Relaxed structures from a DFT study of AlH(CH3)2 adsorbed on Al-terminated θ-CuAl2(001) precovered with 21.9 Cu per nm²

They can include metastable forms and reference structures, such as a clean host or a free molecule. Learned potentials proposed many of the starting structures, and made any amorphous part.

A slab (Al65C2Cu56H7), relaxed in rev-vdW-DF2 with the first 48 atoms held:
130
Lattice="12.0884 0 0 0 12.0884 0 0 0 27.5" pbc="T T F"
Al 3.979 0.957 6
Al 10.023 0.957 6
Al 0.957 2.065 6
Al 7.001 2.065 6
Al 5.088 3.979 6
Al 11.132 3.979 6
Al 2.065 5.088 6
Al 8.11 5.088 6
Al 3.979 7.001 6
Al 10.023 7.001 6
Al 0.957 8.11 6
Al 7.001 8.11 6
Al 5.088 10.023 6
Al 11.132 10.023 6
Al 2.065 11.132 6
Al 8.11 11.132 6
Cu 0 0 7.218
Cu 6.044 0 7.218
Cu 3.022 3.022 7.218
Cu 9.066 3.022 7.218
Cu 0 6.044 7.218
Cu 6.044 6.044 7.218
Cu 3.022 9.066 7.218
Cu 9.066 9.066 7.218
Al 2.065 0.957 8.435
Al 8.11 0.957 8.435
Al 5.088 2.065 8.435
Al 11.132 2.065 8.435
Al 0.957 3.979 8.435
Al 7.001 3.979 8.435
Al 3.979 5.088 8.435
Al 10.023 5.088 8.435
Al 2.065 7.001 8.435
Al 8.11 7.001 8.435
Al 5.088 8.11 8.435
Al 11.132 8.11 8.435
Al 0.957 10.023 8.435
Al 7.001 10.023 8.435
Al 3.979 11.132 8.435
Al 10.023 11.132 8.435
Cu 0 0 9.653
Cu 6.044 0 9.653
Cu 3.022 3.022 9.653
Cu 9.066 3.022 9.653
Cu 0 6.044 9.653
Cu 6.044 6.044 9.653
Cu 3.022 9.066 9.653
Cu 9.066 9.066 9.653
Al 5.082 10.032 10.61
Al 8.127 5.08 10.66
Al 11.157 10.041 10.732
Al 10.026 0.968 10.83
Al 6.99 2.069 10.836
Al 11.165 3.986 10.798
Al 2.054 5.047 10.789
Al 4.049 6.994 10.786
Al 7.018 8.106 10.821
Al 8.144 11.127 10.83
Al 2.114 11.151 10.845
Al 4.005 0.954 10.876
Al 0.953 2.048 10.855
Al 5.087 3.936 10.862
Al 10.059 7.022 10.924
Al 1.094 8.062 10.852
Cu 2.961 2.952 12.119
Cu 9.117 3.081 12.124
Cu 9.123 9.088 12.148
Cu 6.066 11.967 12.108
Cu 12.082 12.08 12.074
Cu 6.158 5.902 12.164
Cu 0.04 6.06 12.173
Cu 3.233 9.089 12.164
Cu 11.528 8.557 12.618
Cu 2.499 6.667 12.659
Cu 5.829 9.5 12.799
Cu 8.617 5.471 12.979
Al 7.988 1.137 13.205
Al 1.224 10.241 13.276
Al 10.85 1.595 13.429
Al 5.042 1.844 13.376
Al 4.221 4.821 13.374
Al 3.903 11.169 13.432
Al 1.701 1.097 13.53
Al 6.94 3.767 13.5
Al 7.42 7.61 13.53
Al 10.819 4.412 13.568
Al 1.437 4.517 13.648
Al 7.877 10.547 13.675
Al 10.568 10.656 13.699
Al 4.584 7.633 13.791
Al 10.092 7.104 13.958
Al 0.763 7.437 14.318
Cu 3.041 2.917 14.553
Cu 6.044 11.819 14.595
Cu 9.23 2.904 14.796
Cu 5.907 5.883 14.904
Cu 2.728 8.908 14.859
Cu 9.338 0.375 15.088
Cu 0.026 2.949 15.104
Cu 2.878 6.133 15.1
Cu 11.957 0.129 15.159
Cu 8.944 8.929 15.258
Cu 6.407 8.956 15.285
Cu 2.235 11.342 15.328
Cu 5.24 3.462 15.369
Cu 4.15 0.91 15.543
Cu 7.082 1.784 15.466
Cu 0.342 9.65 15.51
Cu 9.865 5.213 15.709
Cu 0.192 5.451 15.7
Cu 8.029 6.78 15.809
Cu 4.488 10.368 15.822
Cu 7.551 4.326 15.877
Cu 1.765 1.537 16.059
Cu 10.945 7.68 16.141
Cu 7.721 10.944 16.148
Cu 4.468 7.72 16.272
Cu 10.331 10.553 16.261
Cu 2.147 4.088 16.424
Cu 1.353 7.608 16.641
Al 3.028 6.149 17.654
H 5.352 7.801 18.056
H 1.737 7.231 18.174
H 2.043 3.504 18.317
C 4.731 6.946 18.418
C 2.675 4.381 18.601
H 5.443 6.12 18.567
H 3.643 3.961 18.911
H 4.371 7.302 19.399
H 2.15 4.775 19.489

A slab (Al65C2Cu56H7), relaxed in rev-vdW-DF2 with the first 48 atoms held:
130
Lattice="12.0884 0 0 0 12.0884 0 0 0 27.5" pbc="T T F"
Al 3.979 0.957 6
Al 10.023 0.957 6
Al 0.957 2.065 6
Al 7.001 2.065 6
Al 5.088 3.979 6
Al 11.132 3.979 6
Al 2.065 5.088 6
Al 8.11 5.088 6
Al 3.979 7.001 6
Al 10.023 7.001 6
Al 0.957 8.11 6
Al 7.001 8.11 6
Al 5.088 10.023 6
Al 11.132 10.023 6
Al 2.065 11.132 6
Al 8.11 11.132 6
Cu 0 0 7.218
Cu 6.044 0 7.218
Cu 3.022 3.022 7.218
Cu 9.066 3.022 7.218
Cu 0 6.044 7.218
Cu 6.044 6.044 7.218
Cu 3.022 9.066 7.218
Cu 9.066 9.066 7.218
Al 2.065 0.957 8.435
Al 8.11 0.957 8.435
Al 5.088 2.065 8.435
Al 11.132 2.065 8.435
Al 0.957 3.979 8.435
Al 7.001 3.979 8.435
Al 3.979 5.088 8.435
Al 10.023 5.088 8.435
Al 2.065 7.001 8.435
Al 8.11 7.001 8.435
Al 5.088 8.11 8.435
Al 11.132 8.11 8.435
Al 0.957 10.023 8.435
Al 7.001 10.023 8.435
Al 3.979 11.132 8.435
Al 10.023 11.132 8.435
Cu 0 0 9.653
Cu 6.044 0 9.653
Cu 3.022 3.022 9.653
Cu 9.066 3.022 9.653
Cu 0 6.044 9.653
Cu 6.044 6.044 9.653
Cu 3.022 9.066 9.653
Cu 9.066 9.066 9.653
Al 2.066 5.08 10.624
Al 11.148 10.001 10.603
Al 10.062 1.023 10.75
Al 3.975 0.962 10.794
Al 0.954 2.084 10.833
Al 7.014 2.063 10.844
Al 5.117 3.958 10.796
Al 11.166 3.971 10.838
Al 8.136 5.074 10.759
Al 4.054 7.04 10.839
Al 7.108 8.041 10.8
Al 5.119 9.987 10.844
Al 2.126 11.102 10.829
Al 8.084 11.133 10.793
Al 10.091 7.043 10.865
Al 1.004 8.115 10.911
Cu 6.009 0.013 12.118
Cu 9.087 2.998 12.127
Cu 3.001 3.146 12.114
Cu 6.045 5.99 12.094
Cu 0.121 12.064 12.098
Cu 0.132 6.044 12.17
Cu 3.152 8.991 12.241
Cu 9.081 9.113 12.225
Cu 2.653 6.033 12.716
Cu 8.408 6.618 12.749
Al 9.825 11.538 12.819
Cu 5.854 8.486 12.859
Cu 11.707 9.621 12.875
Al 1.839 1.287 13.333
Al 10.404 4.832 13.314
Al 4.649 1.617 13.353
Al 11.099 2.013 13.48
Al 7.368 4.355 13.466
Al 4.559 4.539 13.524
Al 7.567 1.56 13.557
Al 1.114 4.109 13.608
Al 7.36 10.603 13.612
Al 10.58 7.59 13.72
Al 4.536 10.532 13.737
Al 1.753 10.634 13.667
Al 1.284 7.809 13.751
Al 3.997 7.303 14.344
Cu 11.659 11.809 14.496
Cu 6.246 6.288 14.614
Al 7.977 8.198 14.635
Cu 9.135 3.185 14.748
Cu 9.797 9.884 14.678
Cu 3.169 2.863 14.931
Cu 8.83 0.036 15.027
Cu 3.292 0.256 15.041
Cu 6.022 0.268 14.981
Cu 5.772 2.94 15.054
Cu 9.25 5.814 15.188
Cu 11.882 6.193 15.298
Cu 11.427 3.763 15.403
Cu 5.689 8.645 15.408
Cu 0.091 9.195 15.387
Cu 2.818 9.272 15.487
Cu 0.935 1.819 15.557
Cu 4.066 5.154 15.794
Cu 10.548 1.474 15.937
Cu 2.116 6.873 15.884
Cu 1.635 4.479 15.976
Cu 7.355 4.507 16.023
Cu 7.451 10.266 16.112
Cu 1.314 11.299 16.094
Cu 7.748 1.864 16.244
Cu 10.049 7.942 16.163
Cu 4.741 10.69 16.216
Cu 7.57 6.969 16.614
Cu 10.812 11.056 16.633
Al 8.664 11.967 17.563
H 7.585 10.596 17.702
H 7.103 2.241 18.063
C 7.7 1.402 18.507
H 11.19 10.823 18.552
C 10.259 11.412 18.745
H 6.951 0.876 19.123
H 10.6 0.24 19.247
H 8.431 1.896 19.165
H 9.72 10.78 19.472

A slab (Al65C2Cu56H7), relaxed in rev-vdW-DF2 with the first 48 atoms held:
130
Lattice="12.0884 0 0 0 12.0884 0 0 0 27.5" pbc="T T F"
Al 3.979 0.957 6
Al 10.023 0.957 6
Al 0.957 2.065 6
Al 7.001 2.065 6
Al 5.088 3.979 6
Al 11.132 3.979 6
Al 2.065 5.088 6
Al 8.11 5.088 6
Al 3.979 7.001 6
Al 10.023 7.001 6
Al 0.957 8.11 6
Al 7.001 8.11 6
Al 5.088 10.023 6
Al 11.132 10.023 6
Al 2.065 11.132 6
Al 8.11 11.132 6
Cu 0 0 7.218
Cu 6.044 0 7.218
Cu 3.022 3.022 7.218
Cu 9.066 3.022 7.218
Cu 0 6.044 7.218
Cu 6.044 6.044 7.218
Cu 3.022 9.066 7.218
Cu 9.066 9.066 7.218
Al 2.065 0.957 8.435
Al 8.11 0.957 8.435
Al 5.088 2.065 8.435
Al 11.132 2.065 8.435
Al 0.957 3.979 8.435
Al 7.001 3.979 8.435
Al 3.979 5.088 8.435
Al 10.023 5.088 8.435
Al 2.065 7.001 8.435
Al 8.11 7.001 8.435
Al 5.088 8.11 8.435
Al 11.132 8.11 8.435
Al 0.957 10.023 8.435
Al 7.001 10.023 8.435
Al 3.979 11.132 8.435
Al 10.023 11.132 8.435
Cu 0 0 9.653
Cu 6.044 0 9.653
Cu 3.022 3.022 9.653
Cu 9.066 3.022 9.653
Cu 0 6.044 9.653
Cu 6.044 6.044 9.653
Cu 3.022 9.066 9.653
Cu 9.066 9.066 9.653
Al 5.076 10.026 10.604
Al 11.155 10.037 10.732
Al 10.029 0.957 10.829
Al 6.982 2.06 10.822
Al 11.16 3.978 10.783
Al 2.04 5.034 10.796
Al 8.146 5.089 10.768
Al 4.03 6.983 10.782
Al 7.009 8.107 10.799
Al 8.141 11.121 10.83
Al 3.993 0.942 10.864
Al 0.948 2.034 10.863
Al 5.073 3.924 10.859
Al 10.073 7.041 10.86
Al 1.092 8.058 10.856
Al 2.108 11.14 10.852
Cu 2.943 2.925 12.123
Cu 9.111 3.041 12.114
Cu 9.128 9.059 12.147
Cu 6.031 11.932 12.112
Cu 12.079 12.062 12.066
Cu 6.12 5.873 12.153
Cu 12.085 6.057 12.169
Cu 3.222 9.076 12.162
Cu 11.536 8.574 12.641
Cu 2.466 6.666 12.658
Cu 5.781 9.472 12.799
Al 7.985 1.079 13.168
Cu 8.484 5.287 13.262
Al 1.233 10.227 13.292
Al 4.93 1.738 13.42
Al 6.784 3.627 13.386
Al 4.166 4.807 13.392
Al 7.418 7.587 13.448
Al 10.845 1.532 13.47
Al 10.836 4.333 13.54
Al 3.869 11.102 13.506
Al 1.659 1.026 13.59
Al 1.433 4.514 13.615
Al 7.835 10.53 13.628
Al 10.555 10.703 13.683
Al 10.082 7.005 13.805
Al 4.543 7.619 13.799
Al 0.716 7.362 14.333
Cu 2.962 2.862 14.562
Cu 6.016 11.754 14.62
Cu 9.155 2.872 14.705
Cu 5.955 5.875 14.795
Cu 2.669 8.836 14.946
Cu 9.022 8.914 15.049
Cu 9.274 0.359 15.106
Cu 0.137 2.89 15.052
Cu 2.815 6.143 15.113
Cu 11.923 0.11 15.275
Cu 6.422 8.871 15.261
Cu 6.996 1.783 15.394
Cu 5.165 3.473 15.362
Cu 0.224 9.578 15.436
Cu 2.183 11.259 15.41
Cu 4.106 0.829 15.581
Cu 9.885 5.144 15.66
Cu 0.227 5.345 15.733
Cu 8.099 6.774 15.709
Cu 7.521 4.305 15.772
Cu 4.483 10.273 15.852
Cu 10.85 7.541 16.057
Cu 7.713 10.825 16.123
Cu 1.778 1.481 16.162
Cu 4.507 7.622 16.267
Cu 10.265 10.528 16.267
Cu 2.257 4.038 16.482
Cu 1.232 7.561 16.666
Al 2.954 6.163 17.674
H 2.641 4.496 18.018
H 5.5 7.428 17.982
H 5.389 5.725 18.386
C 4.794 6.65 18.365
H 0.653 7.842 18.565
C 1.576 7.253 18.779
H 1.206 6.442 19.428
H 4.595 6.982 19.398
H 2.212 7.932 19.365

A slab (Al65C2Cu56H7), relaxed in rev-vdW-DF2 with the first 48 atoms held:
130
Lattice="12.0884 0 0 0 12.0884 0 0 0 27.5" pbc="T T F"
Al 3.979 0.957 6
Al 10.023 0.957 6
Al 0.957 2.065 6
Al 7.001 2.065 6
Al 5.088 3.979 6
Al 11.132 3.979 6
Al 2.065 5.088 6
Al 8.11 5.088 6
Al 3.979 7.001 6
Al 10.023 7.001 6
Al 0.957 8.11 6
Al 7.001 8.11 6
Al 5.088 10.023 6
Al 11.132 10.023 6
Al 2.065 11.132 6
Al 8.11 11.132 6
Cu 0 0 7.218
Cu 6.044 0 7.218
Cu 3.022 3.022 7.218
Cu 9.066 3.022 7.218
Cu 0 6.044 7.218
Cu 6.044 6.044 7.218
Cu 3.022 9.066 7.218
Cu 9.066 9.066 7.218
Al 2.065 0.957 8.435
Al 8.11 0.957 8.435
Al 5.088 2.065 8.435
Al 11.132 2.065 8.435
Al 0.957 3.979 8.435
Al 7.001 3.979 8.435
Al 3.979 5.088 8.435
Al 10.023 5.088 8.435
Al 2.065 7.001 8.435
Al 8.11 7.001 8.435
Al 5.088 8.11 8.435
Al 11.132 8.11 8.435
Al 0.957 10.023 8.435
Al 7.001 10.023 8.435
Al 3.979 11.132 8.435
Al 10.023 11.132 8.435
Cu 0 0 9.653
Cu 6.044 0 9.653
Cu 3.022 3.022 9.653
Cu 9.066 3.022 9.653
Cu 0 6.044 9.653
Cu 6.044 6.044 9.653
Cu 3.022 9.066 9.653
Cu 9.066 9.066 9.653
Al 2.087 5.096 10.641
Al 11.146 10.006 10.609
Al 10.037 0.998 10.726
Al 8.123 5.039 10.733
Al 3.969 0.958 10.801
Al 0.945 2.089 10.819
Al 5.112 3.958 10.799
Al 11.16 3.972 10.842
Al 10.092 7.014 10.811
Al 7.1 8.041 10.812
Al 5.096 10.007 10.849
Al 2.109 11.108 10.83
Al 8.046 11.101 10.825
Al 7.009 2.051 10.861
Al 4.093 7.076 10.853
Al 1.01 8.116 10.916
Cu 3.001 3.126 12.11
Cu 6.067 5.979 12.102
Cu 0.083 12.082 12.093
Cu 5.991 12.079 12.142
Cu 9.085 2.97 12.152
Cu 0.134 6.043 12.166
Cu 9.097 9.08 12.17
Cu 3.127 9.009 12.257
Cu 2.695 6.132 12.71
Cu 8.484 6.514 12.663
Cu 5.747 8.486 12.817
Al 9.75 11.603 12.841
Cu 11.698 9.631 12.889
Al 1.811 1.301 13.325
Al 4.615 1.583 13.39
Al 10.428 4.822 13.361
Al 11.104 2.042 13.489
Al 7.344 4.322 13.49
Al 4.522 4.561 13.516
Al 7.549 1.503 13.569
Al 1.159 4.182 13.627
Al 10.606 7.547 13.685
Al 7.293 10.532 13.711
Al 1.711 10.664 13.671
Al 1.278 7.807 13.75
Al 4.47 10.549 13.821
Al 4.001 7.378 14.502
Al 7.986 8.047 14.493
Cu 9.752 9.823 14.487
Cu 11.614 11.84 14.486
Cu 6.2 6.27 14.62
Cu 9.15 3.228 14.789
Cu 3.117 2.871 14.925
Cu 5.947 0.233 15.046
Cu 3.191 0.244 15.087
Cu 5.673 2.972 15.087
Cu 8.713 12.021 15.143
Cu 9.149 5.87 15.181
Cu 5.831 8.878 15.254
Cu 11.456 3.738 15.407
Cu 11.793 6.215 15.406
Cu 0.067 9.084 15.416
Cu 2.672 9.289 15.512
Cu 0.914 1.77 15.569
Cu 4.029 5.163 15.796
Cu 10.48 1.427 15.926
Cu 2.046 6.884 15.916
Cu 1.613 4.493 16.013
Cu 7.296 4.526 16.04
Cu 7.654 1.902 16.088
Cu 1.166 11.256 16.137
Cu 9.977 8.017 16.156
Cu 8.093 9.862 16.308
Cu 4.571 10.643 16.372
Cu 10.622 10.845 16.474
Cu 7.38 7.149 16.648
Al 6.195 9.21 17.719
H 7.692 10.137 17.856
H 4.181 11.22 18.211
H 7.026 6.571 18.469
C 4.796 10.382 18.625
C 6.423 7.478 18.743
H 5.415 7.082 18.944
H 4.077 9.714 19.123
H 5.409 10.889 19.39
H 6.885 7.791 19.695

A slab (Al65C2Cu56H7), relaxed in rev-vdW-DF2 with the first 48 atoms held:
130
Lattice="12.0884 0 0 0 12.0884 0 0 0 27.5" pbc="T T F"
Al 3.979 0.957 6
Al 10.023 0.957 6
Al 0.957 2.065 6
Al 7.001 2.065 6
Al 5.088 3.979 6
Al 11.132 3.979 6
Al 2.065 5.088 6
Al 8.11 5.088 6
Al 3.979 7.001 6
Al 10.023 7.001 6
Al 0.957 8.11 6
Al 7.001 8.11 6
Al 5.088 10.023 6
Al 11.132 10.023 6
Al 2.065 11.132 6
Al 8.11 11.132 6
Cu 0 0 7.218
Cu 6.044 0 7.218
Cu 3.022 3.022 7.218
Cu 9.066 3.022 7.218
Cu 0 6.044 7.218
Cu 6.044 6.044 7.218
Cu 3.022 9.066 7.218
Cu 9.066 9.066 7.218
Al 2.065 0.957 8.435
Al 8.11 0.957 8.435
Al 5.088 2.065 8.435
Al 11.132 2.065 8.435
Al 0.957 3.979 8.435
Al 7.001 3.979 8.435
Al 3.979 5.088 8.435
Al 10.023 5.088 8.435
Al 2.065 7.001 8.435
Al 8.11 7.001 8.435
Al 5.088 8.11 8.435
Al 11.132 8.11 8.435
Al 0.957 10.023 8.435
Al 7.001 10.023 8.435
Al 3.979 11.132 8.435
Al 10.023 11.132 8.435
Cu 0 0 9.653
Cu 6.044 0 9.653
Cu 3.022 3.022 9.653
Cu 9.066 3.022 9.653
Cu 0 6.044 9.653
Cu 6.044 6.044 9.653
Cu 3.022 9.066 9.653
Cu 9.066 9.066 9.653
Al 5.128 3.976 10.746
Al 0.98 8.118 10.728
Al 5.083 10.066 10.685
Al 10.002 0.918 10.815
Al 6.99 2.052 10.848
Al 11.154 3.937 10.817
Al 2.132 5.12 10.804
Al 8.105 5.059 10.764
Al 11.089 10.059 10.759
Al 8.133 11.101 10.836
Al 3.982 0.936 10.858
Al 0.981 2.027 10.851
Al 10.099 7.018 10.86
Al 4.029 7.056 10.877
Al 7.056 8.097 10.854
Al 2.085 11.152 10.851
Cu 9.013 2.943 12.086
Cu 3.036 3.053 12.089
Cu 0.114 5.948 12.106
Cu 3.109 9.105 12.134
Cu 6.09 12.043 12.118
Cu 12.048 12.052 12.085
Cu 6.03 6.196 12.202
Cu 9.079 9.003 12.175
Cu 11.48 8.5 12.619
Cu 8.433 6.526 12.694
Cu 5.55 8.982 12.773
Al 0.774 3.604 13.195
Al 2.131 0.957 13.316
Al 5.027 1.837 13.271
Al 10.899 1.787 13.324
Al 10.234 4.846 13.283
Al 1.185 10.272 13.331
Al 7.993 1.111 13.423
Al 4.676 4.536 13.359
Al 1.508 7.594 13.413
Al 7.335 4.265 13.489
Cu 2.36 5.356 13.466
Al 7.505 10.456 13.481
Al 4.098 11.097 13.499
Al 10.335 10.565 13.686
Al 4.166 7.155 13.831
Al 10.004 7.439 14.332
Al 7.15 7.947 14.322
Cu 0.012 0.007 14.56
Cu 9.154 3.028 14.634
Cu 3.114 3.072 14.575
Cu 12.062 5.982 14.659
Cu 6.146 0.1 14.821
Cu 2.944 9.14 14.781
Cu 6.108 5.871 15.088
Cu 0.098 8.81 15.092
Cu 5.634 3.179 15.246
Cu 11.488 3.362 15.223
Cu 3.944 0.983 15.419
Cu 2.169 11.417 15.369
Cu 8.624 11.6 15.372
Cu 1.302 1.801 15.586
Cu 3.853 5.231 15.619
Cu 2.092 6.973 15.738
Cu 10.339 1.167 15.773
Cu 1.505 4.415 15.766
Cu 9.958 5.2 15.767
Cu 5.064 8.139 15.837
Cu 9.07 9.171 15.804
Cu 6.777 9.932 15.841
Cu 7.618 1.746 15.916
Cu 4.488 10.635 15.932
Cu 7.693 4.329 16.08
Cu 10.903 10.722 16.126
Cu 8.204 6.824 16.189
Cu 10.738 7.431 16.636
H 2.073 6.99 17.346
Al 0.802 8.258 17.491
H 2.341 10.226 18.133
H 10.649 6.479 18.551
C 11.449 7.239 18.64
C 1.491 9.717 18.615
H 0.715 10.475 18.81
H 0.185 6.673 19.115
H 11.093 8.003 19.345
H 1.837 9.335 19.59

A slab (Al64Cu56), relaxed in rev-vdW-DF2 with the first 48 atoms held:
120
Lattice="12.0884 0 0 0 12.0884 0 0 0 27.5" pbc="T T F"
Al 3.979 0.957 6
Al 10.023 0.957 6
Al 0.957 2.065 6
Al 7.001 2.065 6
Al 5.088 3.979 6
Al 11.132 3.979 6
Al 2.065 5.088 6
Al 8.11 5.088 6
Al 3.979 7.001 6
Al 10.023 7.001 6
Al 0.957 8.11 6
Al 7.001 8.11 6
Al 5.088 10.023 6
Al 11.132 10.023 6
Al 2.065 11.132 6
Al 8.11 11.132 6
Cu 0 0 7.218
Cu 6.044 0 7.218
Cu 3.022 3.022 7.218
Cu 9.066 3.022 7.218
Cu 0 6.044 7.218
Cu 6.044 6.044 7.218
Cu 3.022 9.066 7.218
Cu 9.066 9.066 7.218
Al 2.065 0.957 8.435
Al 8.11 0.957 8.435
Al 5.088 2.065 8.435
Al 11.132 2.065 8.435
Al 0.957 3.979 8.435
Al 7.001 3.979 8.435
Al 3.979 5.088 8.435
Al 10.023 5.088 8.435
Al 2.065 7.001 8.435
Al 8.11 7.001 8.435
Al 5.088 8.11 8.435
Al 11.132 8.11 8.435
Al 0.957 10.023 8.435
Al 7.001 10.023 8.435
Al 3.979 11.132 8.435
Al 10.023 11.132 8.435
Cu 0 0 9.653
Cu 6.044 0 9.653
Cu 3.022 3.022 9.653
Cu 9.066 3.022 9.653
Cu 0 6.044 9.653
Cu 6.044 6.044 9.653
Cu 3.022 9.066 9.653
Cu 9.066 9.066 9.653
Al 2.057 5.065 10.621
Al 11.149 10.004 10.631
Al 3.974 0.963 10.806
Al 10.063 1.019 10.764
Al 0.949 2.079 10.838
Al 7.008 2.071 10.839
Al 5.106 3.964 10.799
Al 11.164 3.969 10.838
Al 8.129 5.074 10.758
Al 4.033 7.024 10.834
Al 7.099 8.049 10.83
Al 2.131 11.102 10.832
Al 8.096 11.144 10.804
Al 10.083 7.035 10.864
Al 1.008 8.114 10.905
Al 5.116 9.995 10.869
Cu 6.001 0.035 12.108
Cu 9.076 2.999 12.124
Cu 2.995 3.107 12.108
Cu 6.023 6.002 12.105
Cu 0.108 12.048 12.079
Cu 0.114 6.054 12.156
Cu 3.159 8.987 12.245
Cu 9.115 9.107 12.187
Cu 2.612 6.015 12.709
Cu 8.393 6.593 12.752
Cu 5.853 8.488 12.943
Cu 11.656 9.649 12.945
Al 9.822 11.578 12.891
Al 1.844 1.248 13.333
Al 10.377 4.872 13.29
Al 4.641 1.591 13.399
Al 11.121 2.081 13.445
Al 7.314 4.309 13.448
Al 7.6 1.495 13.526
Al 4.505 4.531 13.507
Al 7.346 10.58 13.52
Al 1.09 4.094 13.581
Al 10.545 7.582 13.748
Al 1.255 7.796 13.731
Al 1.742 10.599 13.677
Al 4.536 10.53 13.755
Al 3.97 7.3 14.282
Cu 11.738 11.931 14.477
Cu 6.192 6.2 14.644
Al 7.859 8.135 14.633
Cu 9.668 9.825 14.622
Cu 9.141 3.226 14.712
Cu 3.136 2.861 14.932
Cu 6.037 0.258 15.035
Cu 3.261 0.197 15.063
Cu 5.705 2.985 15.083
Cu 9.253 5.822 15.215
Cu 8.721 12.021 15.152
Cu 11.383 3.843 15.403
Cu 11.841 6.29 15.439
Cu 0.058 9.057 15.435
Cu 0.884 1.898 15.508
Cu 2.832 9.266 15.509
Cu 5.58 8.417 15.685
Cu 4.033 5.176 15.784
Cu 10.469 1.466 15.878
Cu 1.603 4.518 15.944
Cu 2.11 6.909 15.885
Cu 7.377 4.478 16.044
Cu 7.288 10.176 15.99
Cu 7.702 1.909 16.086
Cu 1.254 11.193 16.113
Cu 9.939 7.987 16.205
Cu 4.787 10.627 16.224
Cu 10.754 10.968 16.438
Cu 7.527 6.939 16.645
